Relaxed structures: amorphous As23Ge18Se52Te7

A learned potential made each cell by melting and quenching, and DFT then relaxed it at 0 K.

A cell of the glass, with its volume free (As22Ge18Se51Te7), relaxed in r2SCAN+rVV10:
98
Lattice="14.2426 0 0 0 14.2426 0 0 0 14.2426" pbc="T T T"
As 8.743 0.402 0.018
Se 0.811 4.804 0.032
As 5.763 10.234 0.017
Se 14.086 8.157 0.134
As 11.477 5.663 0.235
As 0.371 13.957 0.154
Te 8.786 5.373 0.324
Se 3.119 1.874 0.606
Se 13.361 11.949 0.555
Se 10.582 9.203 0.921
Ge 3.214 7.079 1.174
Se 2.477 10.718 1.361
Ge 1.153 2.925 1.503
Se 4.974 5.498 1.534
Ge 8.28 8.953 1.624
As 0.809 6.561 1.706
As 13.55 1.299 1.828
As 7.184 11.115 1.883
Ge 4.074 3.372 2.188
Se 11.781 4.431 2.324
Se 10.856 12.759 2.503
Se 6.291 2.543 2.581
Ge 3.66 8.996 2.705
Ge 0.328 11.677 2.706
Ge 11.062 10.353 2.949
Se 8.478 7.519 3.482
Se 2.15 3.757 3.552
Se 13.205 9.837 3.713
As 9.034 2.729 3.947
Te 5.586 10.307 3.936
Se 14.012 0.467 4.035
Te 12.421 6.019 4.294
Se 1.907 8.451 4.311
Ge 9.734 13.517 4.439
Se 7.35 13.555 4.372
As 2.129 0.348 4.776
As 6.916 1.668 4.752
Te 9.35 9.572 4.808
Se 10.62 1.37 5.123
Se 2.062 12.21 5.273
Se 8.364 4.483 5.514
Se 4.933 6.533 5.794
Se 12.313 4.133 5.959
Se 10.762 12.084 6.061
Ge 2.829 7.598 6.34
Se 4.862 0.061 6.805
Se 1.33 5.723 6.757
Se 1.32 1.333 6.863
Ge 10.216 4.723 6.965
Ge 3.734 12.206 7.007
Te 5.442 10.364 7.061
Se 4.271 3.313 7.323
Se 6.651 7.103 7.256
Se 10.388 7.022 7.537
As 8.992 12.492 7.649
As 14.161 8.726 7.929
Se 2.295 9.249 7.975
As 3.273 1.124 8.284
Se 13.312 10.977 8.393
Ge 2.617 4.731 8.483
Se 10.307 0.039 8.707
As 6.311 3.404 8.736
As 11.433 9.568 8.908
Se 2.293 12.571 8.937
Se 9.232 10.577 9.037
Se 10.043 3.877 9.246
Ge 6.015 5.822 9.194
Ge 10.988 6.056 9.648
Se 3.769 6.366 9.723
Se 13.304 5.684 9.866
As 13.666 2.452 10.032
Se 6.913 13.626 10.015
Se 1.75 3.271 10.174
As 14.172 7.865 10.335
Se 14.097 0.147 10.635
Te 5.047 9.734 10.653
Ge 9.194 13.91 10.736
Se 7.419 6.824 10.798
Se 5.662 2.483 10.857
Ge 3.227 11.42 10.862
As 12.167 9.101 11.255
Se 10.531 7.401 11.596
Se 1.098 10.763 11.858
Se 10.429 12.222 11.874
As 7.918 4.767 12.129
Se 9.328 1.496 12.21
Ge 6.042 13.232 12.194
Se 3.722 13.198 12.385
As 13.589 2.796 12.52
Se 7.277 11.175 12.537
As 12.89 0.424 12.72
Te 5.44 4.199 12.776
Se 11.41 3.608 13.185
Se 3.452 7.84 13.165
Ge 1.754 9.4 13.688
As 9.193 12.165 13.92
Se 6.363 0.342 14.091
Se 6.905 8.098 14.132

A cell of the glass, with its volume free (As24Ge18Se53Te7), relaxed in r2SCAN+rVV10:
102
Lattice="14.5474 0 0 0 14.5474 0 0 0 14.5474" pbc="T T T"
Ge 10.374 10.806 0.237
Se 8.963 12.716 0.24
Se 1.145 3.806 0.338
Se 1.281 12.034 0.267
Ge 13.589 12.795 0.352
Te 13.307 0.814 0.586
Ge 4.823 8.591 0.735
Se 12.207 4.633 0.962
As 5.835 0.939 1.122
Se 5.756 6.465 1.261
Se 9.232 9.021 1.346
Se 9.828 1.936 1.409
Ge 8.039 3.517 1.391
Se 12.371 11.127 1.551
As 3.046 3.233 1.7
As 7.342 11.943 1.919
As 14.254 4.333 2.199
Se 4.222 14.139 2.445
Te 8.874 5.715 2.532
Se 6.215 2.722 2.693
Ge 14.129 1.944 2.784
Se 1.706 6.768 2.815
Se 4.509 9.73 2.802
As 11.264 4.926 3.162
Se 8.615 10.355 3.167
Se 0.857 11.335 3.412
As 1.978 1.804 3.551
As 10.397 2.648 3.678
Se 7.769 13.421 3.777
Ge 3.53 7.84 3.925
Se 13.255 8.618 4.243
Ge 2.394 13.032 4.291
Se 12.426 1.545 4.442
Se 5.216 6.214 4.369
Ge 5.495 13.682 4.411
Se 1.968 3.85 4.878
Ge 0.589 7.291 4.859
Ge 14.058 10.657 5.151
Se 9.734 7.625 5.415
Se 4.302 12.021 5.61
Se 5.618 1.13 5.715
Te 11.548 11.415 5.655
Se 0.87 14.307 5.748
Se 2.398 8.457 5.927
Te 13.678 5.788 6.48
Se 7.395 4.807 6.706
Ge 5.437 6.237 6.718
Ge 11.083 8.99 6.82
As 2.921 2.947 6.912
Te 9.594 1.736 7.046
As 9.292 6.08 7.305
Se 0.477 10.859 7.327
As 5.92 8.546 7.399
Se 8.45 14.052 7.475
As 12.127 13.324 7.562
As 0.109 13.171 7.693
As 6.066 0.034 7.825
Se 0.684 2.689 7.836
Se 3.576 5.133 7.949
Se 12.942 7.791 7.864
Ge 8.094 7.936 8.434
Se 9.692 9.707 8.63
Se 6.125 2.264 8.744
Te 11.753 1.695 8.771
Ge 1.184 5.514 9.487
Se 12.028 12.1 9.619
As 5.128 8.261 9.753
Ge 1.29 1.912 9.995
Se 3.172 0.444 10.06
Se 5.183 10.646 10.148
Se 9.146 4.209 10.244
As 12.577 5.6 10.59
Se 1.958 7.628 10.592
Se 7.317 7.58 10.636
As 4.749 2.131 10.714
As 8.175 1.073 10.833
As 10.176 6.275 10.864
Se 7.079 13.501 10.906
Ge 13.777 13.058 10.968
Se 13.981 0.89 11.113
Ge 10.858 2.719 11.063
Se 1.296 11.931 11.064
Se 1.648 3.854 11.272
As 13.378 7.563 11.92
As 6.203 0.751 12.23
Se 12.593 3.836 12.213
As 4.15 10.317 12.315
Se 9.968 1.053 12.488
Se 10.645 9.796 12.648
Se 4.028 5.133 12.758
Ge 2.36 6.869 12.795
Se 12.36 12.891 12.861
As 1.984 13.361 12.933
Se 4.247 12.585 13.125
Te 9.869 6.11 13.445
As 6.21 6.014 13.485
Se 0.116 6.324 13.535
Se 6.134 9.621 13.585
Se 7.275 3.808 13.651
As 11.707 7.935 13.77
Se 3.795 1.689 14.531
Se 2.579 8.479 14.543

A cell of the glass, with its volume free (As22Ge18Se51Te7), relaxed in r2SCAN+rVV10:
98
Lattice="14.2641 0 0 0 14.2641 0 0 0 14.2641" pbc="T T T"
Te 3.96 8.717 0.535
Se 1.024 6.255 0.578
Se 5.943 1.654 0.83
Se 9.909 7.498 0.794
Ge 3.376 6.216 0.864
Se 10.64 11.053 0.898
Se 1.672 2.603 1.304
Se 1.27 11.231 1.289
Ge 8.147 2.418 1.374
Se 6.529 12.066 1.804
Se 12.297 3.97 2.011
Ge 0.38 4.484 2.042
Ge 10.982 9.122 2.225
Ge 5.66 14.166 2.432
Se 9.259 0.76 2.638
Se 7.935 4.429 2.645
Se 3.262 13.968 2.556
Se 13.133 8.324 2.801
Ge 6.398 8.821 3.026
Se 4.071 5.616 3.08
As 3.063 2.031 3.171
Te 13.819 14.174 3.458
As 7.378 11.182 3.884
As 2.228 6.932 3.964
Se 4.195 9.457 4.098
Se 0.605 5.106 4.344
Se 10.217 9.378 4.438
Se 10.815 5.811 4.514
Se 6.057 0.446 4.706
As 8.398 1.163 4.819
Se 1.021 11.414 4.842
As 8.176 3.714 4.894
As 12.053 7.827 4.932
Te 1.05 1.512 4.993
Se 7.394 7.488 5.005
Te 11.478 2.409 5.25
As 5.345 11.218 5.26
Te 5.576 3.847 5.676
As 11.457 13.118 5.726
As 0.797 9.233 5.957
Ge 5.649 6.57 6.203
Ge 3.223 7.006 6.251
Ge 13.637 12.146 6.39
As 11.72 4.738 6.47
As 2.396 13.978 6.583
Se 6.691 10.142 7.013
As 11.614 0.817 7.346
Se 2.45 4.972 7.304
Se 13.202 9.957 7.301
Se 10.325 11.604 7.257
Se 2.569 8.869 7.568
Se 9.689 4.641 7.752
Se 3.049 1.558 8.001
Se 0.48 13.609 7.957
As 5.396 1.012 8.066
Se 6.238 3.279 8.074
Se 9.291 0.774 8.172
As 6.644 12.251 8.165
Se 6.704 6.606 8.334
Se 9.849 8.495 8.401
Se 4.439 11.875 9.118
Ge 9.844 12.948 9.134
Ge 10.375 6.35 9.229
Ge 3.132 5.408 9.532
Se 12.716 6.271 9.483
Se 0.298 2.937 9.963
Se 8.014 11.797 10.137
Se 1.455 10.67 10.216
Se 10.896 2.809 10.267
As 5.419 6.005 10.274
Se 5.928 0.941 10.426
As 8.633 8.672 10.498
As 13.908 9.443 10.63
Se 11.772 13.155 10.557
Ge 12.758 4.227 10.729
Ge 4.303 13.5 10.855
Se 1.604 6.389 11.049
Se 4.955 8.263 10.964
Se 2.169 0.228 11.138
Se 8.97 6.267 11.121
As 2.076 3.988 11.239
Se 10.596 9.542 11.623
Ge 11.275 0.917 11.707
Se 9.184 0.698 12.827
Se 12.614 5.105 12.903
Se 13.823 9.392 12.993
Ge 5.879 8.167 13.157
As 1.658 10.608 13.207
Te 4.579 12.509 13.229
Se 12.899 1.21 13.421
Se 7.306 10.057 13.433
As 9.275 3.005 13.488
Se 4.519 4.83 13.554
As 2.558 14.205 13.559
Ge 9.602 9.449 13.746
As 0.568 12.702 13.804
Te 6.805 5.874 13.942
Ge 11.777 3.218 14.077

A cell of the glass, with its volume free (As24Ge18Se53Te7), relaxed in r2SCAN+rVV10:
102
Lattice="14.6701 0 0 0 14.6701 0 0 0 14.6701" pbc="T T T"
Se 10.761 0.088 0.072
Se 1.263 7.687 0.129
Ge 6.008 14.545 0.237
Se 4.707 7.333 0.364
Ge 6.98 7.956 0.58
Se 4.825 12.659 1.034
Se 10.879 10.607 1.227
As 7.951 2.976 1.378
Se 5.686 3.818 1.537
Ge 0.18 12.964 1.51
Se 10.832 5.084 1.64
Ge 8.618 10.314 1.728
Se 13.249 2.061 1.789
Se 1.598 0.201 1.875
Se 7.367 0.72 2.016
Se 1.476 11.081 2.082
As 13.054 4.421 2.352
Se 8.029 8.178 2.69
Se 12.928 13.438 2.787
Se 13.173 8.091 3.143
Te 2.333 3.658 3.201
Se 8.059 12.1 3.22
Ge 10.912 12.085 3.193
As 5.669 12.708 3.289
As 3.034 14.193 3.633
As 10.343 5.567 3.972
Se 4.465 10.782 4.075
As 10.683 2.009 4.2
Se 1.839 8.512 4.24
As 2.254 11.846 4.22
Se 4.999 6.575 4.517
As 0.01 6.828 4.516
Te 8.602 3.607 4.614
As 0.596 2.245 4.659
As 12.182 4.007 4.657
As 13.239 9.754 4.977
Se 10.951 10.324 5.076
Ge 3.645 4.628 5.174
As 1.999 0.481 5.711
Ge 7.245 6.474 5.886
Ge 3.284 7.66 5.871
Se 14.59 13.965 5.892
Se 5.08 2.907 5.958
Te 7.948 0.169 6.122
Se 7.493 8.913 6.146
Se 11.384 13.736 6.365
As 10.279 1.28 6.562
As 9.274 12.442 6.591
Te 13.541 7.737 6.703
Se 2.268 5.713 6.805
Te 0.517 2.972 7.201
Se 9.939 5.593 7.387
Se 2.702 12.028 7.41
As 12.725 3.775 7.779
Ge 6.061 9.624 7.827
Se 6.035 12.005 7.76
Se 3.895 8.671 7.908
Ge 0.494 12.771 7.868
Se 13.422 11.211 8.037
Ge 5.426 3.71 8.165
Se 6.229 6.035 8.266
Se 9.608 12.001 8.895
Ge 11.844 13.1 8.9
Ge 8.297 4.913 8.976
Se 7.369 2.719 9.126
Se 4.796 0.262 9.215
Te 13.016 1.62 9.249
Se 3.39 3.672 9.364
Ge 11.003 6.457 9.394
Ge 3.179 13.18 9.427
Se 13.116 5.384 9.579
Se 11.157 8.799 9.56
Se 1.013 14.006 9.885
Se 6.774 9.417 10.085
As 6.375 11.808 10.186
As 13.452 8.79 10.485
As 3.564 1.691 10.716
Se 9.837 0.639 10.946
Se 9.325 5.645 10.933
Se 4.062 11.763 11.106
As 11.495 2.389 11.229
Se 1.625 6.381 11.234
Te 2.301 8.893 11.218
Se 13.451 11.043 11.373
As 5.516 2.229 12.198
Se 0.215 2.946 12.291
Se 4.722 4.527 12.404
Se 12.76 7.601 12.514
As 13.189 1.253 12.699
Ge 0.156 6.537 13.057
Ge 9.068 0.672 13.191
Se 7.382 13.687 13.155
Se 8.346 2.895 13.576
As 1.654 9.736 13.642
As 13.911 10.54 13.679
Se 0.03 12.846 13.811
Se 4.253 1.154 13.952
Se 14.624 4.416 14.136
Se 7.988 6.119 14.134
Ge 5.766 5.301 14.374
Se 7.349 10.109 14.392
As 11.856 2.245 14.537

A cell of the glass, with its volume free (As22Ge18Se51Te7), relaxed in r2SCAN+rVV10:
98
Lattice="14.4594 0 0 0 14.4594 0 0 0 14.4594" pbc="T T T"
Se 1.954 14.331 0.148
Se 0.707 10.617 0.422
Ge 2.585 12.059 0.41
Se 12.04 9.115 0.502
As 6.37 5.018 0.622
Ge 5.446 7.264 0.59
As 8.659 9.22 0.782
Se 9.694 0.705 1.269
Te 12.719 3.565 1.374
Se 12.187 12.801 1.633
Ge 13.836 5.97 1.721
As 5.523 13.269 1.783
Se 3.711 7.783 2.139
Se 4.901 3.916 2.178
Se 3.936 11.598 2.297
Ge 14.063 11.534 2.365
Ge 11.617 9.149 2.865
Se 9.124 3.665 3.037
Ge 8.192 10.139 2.991
Se 7.433 12.419 2.958
Se 1.461 4.746 3.087
As 8.348 1.402 3.175
Ge 3.697 5.682 3.188
Se 10.846 7.01 3.511
Se 0.798 13.189 3.538
Se 13.731 9.656 3.807
Se 10.29 10.764 3.936
As 7.458 4.881 4.336
Se 7.282 8.547 4.496
Se 9.644 0.514 4.997
Ge 9.372 7.68 5.313
Se 4.416 6.283 5.405
Se 6.557 2.986 5.517
Ge 1.113 4.65 5.513
Se 13.271 4.257 5.783
Se 5.136 11.239 5.781
Ge 0.597 12.397 5.785
As 7.633 13.835 5.761
Se 2.623 2.874 6.104
Se 1.417 10.195 6.121
Se 8.762 5.606 6.28
Ge 4.647 4.131 6.377
Se 12.796 12.87 6.415
As 13.293 6.624 6.485
Se 8.733 11.886 6.694
Se 1.262 6.633 6.76
Se 10.574 8.942 6.957
Se 2.241 13.585 6.989
Ge 3.21 11.378 7.182
Se 4.943 0.898 7.548
Ge 6.694 10.951 7.539
Te 7.341 0.316 8.17
Se 7.133 8.755 8.197
Se 14.079 1.569 8.409
Ge 13.223 13.844 8.537
Se 5.169 4.529 8.67
As 10.401 7.231 8.702
As 12.788 6.46 8.923
Te 4.655 8.185 8.929
Se 13.706 8.664 9.139
As 4.285 2.375 9.355
As 3.77 10.615 9.483
Se 5.717 11.966 9.5
Se 11.077 14.283 9.494
Se 14.294 12.054 9.625
Se 8.177 5.697 10.413
As 10.502 12.16 10.435
Ge 0.695 1.855 10.569
As 8.043 2.364 10.56
Te 1.479 4.537 10.699
Se 10.546 8.601 10.682
Se 2.417 0.175 10.777
Se 5.784 1.624 11.107
Te 2.498 7.397 11.074
As 0.29 8.76 11.332
As 1.318 12.65 11.437
Se 8.553 13.129 11.435
Se 11.715 4.079 11.807
Ge 8.783 7.468 11.854
As 9.291 0.859 12.116
Se 6.919 8.982 12.083
As 7.818 4.147 12.222
Se 13.461 1.035 12.289
Se 12.229 11.787 12.252
Se 13.475 7.093 12.56
Se 3.886 11.265 13.071
As 1.283 4.107 13.273
Se 4.825 5.794 13.319
Ge 13.418 3.341 13.371
As 14.415 13.519 13.403
As 9.966 4.181 13.459
Te 5.701 13.056 13.567
Se 9.601 6.513 13.915
As 0.805 6.4 14.032
Te 7.674 1.108 14.203
Se 8.999 11.367 14.234
As 6.364 9.432 14.351
Ge 11.335 11.326 14.413

A cell of the glass, with its volume free (As24Ge18Se53Te7), relaxed in r2SCAN+rVV10:
102
Lattice="14.549 0 0 0 14.549 0 0 0 14.549" pbc="T T T"
Se 4.226 3.811 0.091
Ge 5.84 8.89 0.054
Ge 0.423 5.578 0.336
Se 2.239 9.958 0.256
As 0.84 11.904 0.267
As 2.936 13.239 0.273
Se 10.268 13.599 0.309
Se 8.184 9.909 0.54
Ge 12.202 3.163 0.678
Ge 8.173 0.079 0.896
As 2.132 0.969 0.883
As 4.498 1.659 1.101
Ge 9.372 4.689 1.069
Se 13.801 7.521 1.062
Se 6.511 13.097 1.519
Ge 9.364 8.13 1.636
Te 6.596 5.653 1.715
Se 4.278 6.891 1.728
Te 12.9 0.931 1.841
Se 1.218 4.463 2.271
As 3.637 4.592 2.297
Se 11.665 4.791 2.47
Se 14.489 12.025 2.503
Ge 7.614 11.16 2.733
Se 8.281 1.51 2.816
Se 11.1 9.296 2.766
Se 5.226 10.424 2.951
As 1.731 0.59 3.301
Se 8.063 7.022 3.314
As 2.036 12.704 3.506
As 13.56 2.193 4.049
As 11.226 2.983 4.099
Se 3.893 0.867 4.419
As 8.806 14.341 4.424
Se 1.992 9.091 4.53
As 11.015 8.012 4.798
Se 13.183 7.022 4.905
As 3.35 7.153 5.087
As 5.207 11.253 5.163
Se 10.232 11.619 5.382
Se 12.706 0.442 5.504
Se 13.395 10.791 5.568
As 6.751 13.312 5.56
Se 1.65 5.512 5.67
Ge 0.026 8.752 5.815
Se 1.468 12.753 5.888
Se 8.765 1.604 6.09
Se 6.814 9.722 6.149
Se 11.713 4.088 6.233
Ge 2.71 0.211 6.363
As 11.399 9.855 6.498
Ge 8.191 11.598 6.629
Se 1.158 1.953 6.868
Ge 11.972 1.929 7.225
Te 7.831 5.127 7.208
Se 4.238 3.514 7.37
Se 4.045 7.456 7.401
Ge 2.875 5.425 7.744
Te 6.223 0.62 7.812
Se 9.983 0.82 7.93
Se 0.209 8.489 8.159
Se 3.909 14.029 8.242
As 14.064 6.159 8.276
Te 14.135 13.223 8.528
Ge 6.028 4.167 8.778
As 10.681 6.865 8.795
Se 9.213 11.624 8.753
As 9.755 4.572 8.942
As 0.616 1.12 9.03
Se 13.16 2.443 9.225
Se 7.384 8.242 9.382
Se 5.663 11.727 9.465
Se 1.362 5.294 9.58
Se 6.865 2.24 9.848
Se 12.588 6.303 10.188
Se 4.802 5.334 10.456
As 7.687 11.235 10.633
As 9.211 7.436 10.805
Se 3.608 8.6 10.753
Ge 5.706 7.494 10.911
Se 2.151 11.914 11.006
Se 8.686 5.1 11.058
Ge 4.272 10.826 11.209
As 13.447 13.227 11.163
Se 11.42 14.468 11.193
Se 7.893 13.545 11.528
Te 4.012 1.137 11.631
Se 13.849 9.322 12.076
Se 10.634 10.834 12.151
Se 0.196 0.254 12.388
Ge 2.413 13.805 12.439
Ge 9.949 13.111 12.536
As 12.851 11.293 12.921
Se 6.705 7.208 12.996
Se 1.843 6.565 13.244
Te 5.599 11.29 13.317
Se 13.644 4.103 13.607
As 5.352 0.317 13.729
Se 7.424 1.584 13.742
Ge 0.624 8.483 13.945
Se 10.225 3.005 13.992
Se 10.085 6.712 14.447
